Relaxed crystal structures

CeTiGeH (P4/nmm), relaxed in PBE:
{"group": "P4/nmm", "origin": 2, "cell": {"a": 4.055, "c": 8.219}, "sites": [["Ce", "2c", 0.25, 0.25, 0.6489], ["Ti", "2a", 0.75, 0.25, 0], ["Ge", "2c", 0.25, 0.25, 0.2158], ["H", "2b", 0.75, 0.25, 0.5]]}

CeHfGeH (P4/nmm), relaxed in PBE:
{"group": "P4/nmm", "origin": 2, "cell": {"a": 4.173, "c": 8.329}, "sites": [["Ce", "2c", 0.25, 0.25, 0.641], ["Hf", "2a", 0.75, 0.25, 0], ["Ge", "2c", 0.25, 0.25, 0.2327], ["H", "2b", 0.75, 0.25, 0.5]]}

CeMg2Ge2 (P-3m1), relaxed in PBE:
{"group": "P-3m1", "cell": {"a": 4.447, "c": 6.972}, "sites": [["Ce", "1a", 0, 0, 0], ["Mg", "2d", "1/3", "2/3", 0.6372], ["Ge", "2d", "1/3", "2/3", 0.2271]]}

LiCeAlGe2 (P3m1), relaxed in PBE:
{"group": "P3m1", "cell": {"a": 4.271, "c": 6.857}, "sites": [["Ce", "1a", 0, 0, 0], ["Al", "1b", "1/3", "2/3", 0.6121], ["Li", "1c", "2/3", "1/3", 0.3598], ["Ge", "1b", "1/3", "2/3", 0.2382], ["Ge", "1c", "2/3", "1/3", 0.749]]}
